Relaxed structures: I-4 Ni3P(110) on P4/nmm BaHI(001)

5 cells of Ni3P(110) on 6 of BaHI(001), with [1-1-1] along [110]; the film is strained by +1.1% and −2.3% in the plane and +1.0% along its normal. The learned potential PET-MAD placed the film on the substrate, for up to three pairs of terminations. DFT then relaxed up to 6 Å on each side of the interface, with the rest of the substrate held and the rest of the film rigid, and the same atoms of each slab alone.

The strained slab of I-4 Ni3P(110) alone (120 Ni and 40 P atoms), relaxed in r2SCAN+rVV10:
160
Lattice="4.7147 4.7147 0 -14.144 14.144 0 0 0 24" pbc="T T F"
Ni 2.01 2.198 6.563
Ni -1.762 4.084 6.563
Ni 2.26 4.822 6.573
Ni -5.535 5.969 6.563
Ni -1.512 6.707 6.573
Ni -5.284 8.593 6.573
Ni -9.055 10.479 6.573
Ni -4.592 12.57 6.563
Ni -8.363 14.456 6.563
Ni -8.112 17.08 6.573
P 0.422 3.745 6.713
P -3.35 5.631 6.714
P -7.122 7.516 6.714
P -6.179 14.117 6.714
P -9.95 16.003 6.714
Ni -0.5 1.758 6.844
Ni 0.442 8.359 6.844
Ni -3.33 10.245 6.844
Ni -7.101 12.13 6.844
Ni -10.873 14.017 6.844
P 2.057 6.888 7.117
P -1.716 8.774 7.116
P -5.488 10.659 7.115
P -9.259 12.545 7.115
P -13.03 14.431 7.116
Ni 0.269 5.739 7.652
Ni -3.503 7.624 7.651
Ni -7.275 9.51 7.652
Ni -11.046 11.396 7.652
Ni -10.104 17.997 7.651
Ni -0.819 3.391 8.646
Ni -4.591 5.277 8.646
Ni -3.647 11.878 8.646
Ni -7.419 13.764 8.646
Ni -11.191 15.65 8.646
Ni 1.658 3.587 8.681
Ni -2.114 5.473 8.682
Ni -5.885 7.359 8.681
Ni -4.942 13.959 8.682
Ni -8.714 15.845 8.681
Ni 2.73 5.729 8.977
Ni -1.042 7.615 8.977
Ni -4.813 9.501 8.976
Ni -8.585 11.387 8.976
Ni -12.357 13.272 8.977
Ni 0.478 1.221 9.108
Ni 1.421 7.821 9.108
Ni -2.35 9.707 9.108
Ni -6.122 11.593 9.107
Ni -9.894 13.479 9.107
Ni 0.167 5.452 10.025
Ni -3.605 7.338 10.025
Ni -7.377 9.224 10.025
Ni -6.434 15.825 10.025
Ni -10.206 17.71 10.025
P 0.376 3.255 10.381
P -3.396 5.141 10.381
P -2.453 11.742 10.381
P -6.225 13.627 10.381
P -9.997 15.513 10.381
P 1.857 6.517 10.868
P -1.915 8.403 10.868
P -5.686 10.289 10.868
P -9.457 12.175 10.868
P -13.23 14.061 10.868
Ni -1.717 3.807 10.976
Ni -5.489 5.693 10.976
Ni -4.546 12.293 10.976
Ni -8.318 14.179 10.976
Ni -12.089 16.065 10.976
Ni -0.714 1.402 11.315
Ni 2.055 4.382 11.334
Ni -1.717 6.268 11.335
Ni 0.229 8.003 11.315
Ni -5.488 8.155 11.335
Ni -3.542 9.889 11.315
Ni -9.26 10.04 11.335
Ni -7.314 11.775 11.314
Ni -11.086 13.66 11.315
Ni -8.317 16.641 11.335
Ni 0.207 3.26 12.639
Ni -3.564 5.146 12.639
Ni -2.621 11.746 12.639
Ni -6.393 13.632 12.639
Ni -10.165 15.518 12.639
Ni 0.457 5.87 12.693
Ni -3.315 7.756 12.693
Ni -7.086 9.642 12.693
Ni -10.858 11.527 12.693
Ni -9.915 18.128 12.693
Ni -2.295 2.635 13.006
Ni -1.352 9.236 13.006
Ni -5.123 11.122 13.006
Ni -8.895 13.008 13.006
Ni -12.667 14.893 13.006
P 2.383 2.867 13.086
P -1.389 4.753 13.086
P -5.16 6.638 13.086
P -4.218 13.239 13.086
P -7.989 15.125 13.086
P -0.588 1.302 13.608
P 0.355 7.902 13.608
P -3.417 9.788 13.608
P -7.188 11.674 13.608
P -10.96 13.56 13.608
Ni 2.237 4.854 13.953
Ni -1.535 6.74 13.953
Ni -5.307 8.626 13.953
Ni -9.079 10.512 13.953
Ni -8.136 17.112 13.953
Ni 1.076 2.436 14.849
Ni -2.696 4.322 14.849
Ni -1.753 10.922 14.849
Ni -5.524 12.808 14.849
Ni -9.296 14.694 14.849
Ni -0.244 4.515 14.985
Ni -4.016 6.401 14.985
Ni -7.788 8.287 14.985
Ni -6.845 14.887 14.985
Ni -10.617 16.773 14.985
Ni -1.445 2.17 15.332
Ni 4.594 4.768 15.291
Ni 0.822 6.654 15.291
Ni -2.95 8.539 15.291
Ni -0.502 8.771 15.332
Ni -6.722 10.425 15.291
Ni -4.273 10.657 15.332
Ni -10.493 12.311 15.291
Ni -8.045 12.542 15.332
Ni -11.817 14.428 15.332
Ni 2.048 4.6 16.321
Ni -1.724 6.486 16.321
Ni -5.496 8.372 16.321
Ni -9.267 10.258 16.321
Ni -8.324 16.858 16.321
P 2.203 2.468 16.832
P -1.568 4.354 16.832
P -5.34 6.24 16.832
P -4.397 12.841 16.832
P -8.169 14.727 16.832
Ni 0.068 2.895 17.148
Ni -3.704 4.781 17.148
Ni -2.761 11.382 17.148
Ni -6.532 13.268 17.148
Ni -10.304 15.153 17.148
P 3.736 5.678 17.244
P -0.036 7.563 17.244
P -3.808 9.449 17.244
P -7.58 11.335 17.244
P -11.351 13.221 17.244
Ni 0.195 5.447 17.403
Ni 2.145 7.214 17.422
Ni -3.577 7.333 17.403
Ni -1.627 9.1 17.422
Ni -7.349 9.219 17.403
Ni -5.398 10.986 17.422
Ni -9.17 12.872 17.422
Ni -12.942 14.758 17.422
Ni -6.406 15.819 17.403
Ni -10.178 17.705 17.403
